Relaxed surfaces of NbSc4N5 (I4/m)

Miller indices refer to the conventional cell with roughly a = 7.1 Å, c = 4.5 Å. A slab's termination, or an adsorbate's site, needn't be the most stable one. Unless it was free, the lattice is the bulk crystal's, which may come from another functional.

A (001) slab (25 N, 5 Nb and 20 Sc atoms), relaxed in r2SCAN:
50
Lattice="7.0572 0 0 0 7.0572 0 0 0 23.8088" pbc="T T F"
N 5.014 0.688 7.453
Sc 2.818 1.418 7.507
N 0.688 2.043 7.453
Sc 5.639 2.818 7.507
N 3.529 3.529 7.49
Sc 1.418 4.239 7.507
N 6.369 5.014 7.453
Sc 4.239 5.639 7.507
N 2.043 6.369 7.453
Nb 0 0 7.665
N 0 0 9.638
N 2.826 1.434 9.639
N 5.623 2.826 9.639
N 1.434 4.231 9.639
N 4.231 5.623 9.639
Sc 4.924 0.701 9.721
Sc 0.701 2.133 9.721
Sc 6.356 4.924 9.721
Sc 2.133 6.356 9.721
Nb 3.529 3.529 9.755
Nb 0 0 11.904
N 4.949 0.708 11.904
Sc 2.843 1.423 11.904
N 0.708 2.108 11.904
Sc 5.634 2.843 11.904
N 3.529 3.529 11.904
Sc 1.423 4.214 11.904
N 6.349 4.949 11.904
Sc 4.214 5.634 11.904
N 2.108 6.349 11.904
Sc 4.924 0.701 14.088
Sc 0.701 2.133 14.088
Nb 3.529 3.529 14.054
Sc 6.356 4.924 14.088
Sc 2.133 6.356 14.088
N 0 0 14.171
N 2.826 1.434 14.17
N 5.623 2.826 14.17
N 1.434 4.231 14.17
N 4.231 5.623 14.17
Nb 0 0 16.144
Sc 2.818 1.418 16.302
Sc 5.639 2.818 16.302
N 3.529 3.529 16.318
Sc 1.418 4.239 16.302
Sc 4.239 5.639 16.302
N 5.014 0.688 16.356
N 0.688 2.043 16.356
N 6.369 5.014 16.356
N 2.043 6.369 16.356

A (310) slab (25 N, 5 Nb and 20 Sc atoms), relaxed in r2SCAN:
50
Lattice="4.4544 0 0 2.2272 11.1583 0 0 0 23.8956" pbc="T T F"
Sc 2.227 0.008 7.541
N 4.454 0.098 7.474
N 2.227 2.226 7.52
N 4.454 4.345 7.474
N 2.227 6.69 7.473
Sc 4.454 6.7 7.517
Sc 2.227 8.913 7.543
N 4.454 8.927 7.524
Sc 2.227 4.45 7.558
Nb 4.454 2.226 7.671
Sc 2.227 2.216 9.739
N 4.454 2.236 9.686
N 2.227 4.456 9.712
Sc 2.227 6.702 9.717
N 4.454 6.716 9.674
N 2.227 8.922 9.686
Nb 4.454 8.925 9.727
N 4.454 11.128 9.683
Sc 4.454 4.503 9.759
Sc 2.227 11.12 9.773
Sc 4.454 2.238 11.94
Nb 2.227 4.463 11.948
N 4.454 4.463 11.948
N 2.227 6.669 11.928
Sc 2.227 8.911 11.928
N 4.454 8.934 11.929
Sc 2.227 0.016 11.968
N 2.227 2.258 11.968
Sc 4.454 6.689 11.955
N 2.227 11.151 11.966
Sc 4.454 4.424 14.137
Sc 4.454 8.965 14.123
Nb 0 0.002 14.168
N 2.227 0.004 14.21
Sc 2.227 2.225 14.178
N 4.454 2.21 14.222
N 2.227 4.47 14.184
Sc 2.227 6.71 14.157
N 4.454 6.69 14.21
N 2.227 8.957 14.212
Nb 4.454 6.7 16.225
Sc 2.227 4.476 16.337
N 0 -0.001 16.372
Sc 2.227 0.014 16.352
N 2.227 2.236 16.422
Sc 4.454 2.227 16.379
N 4.454 4.581 16.421
N 2.227 6.701 16.376
N 4.454 8.829 16.422
Sc 2.227 8.918 16.354
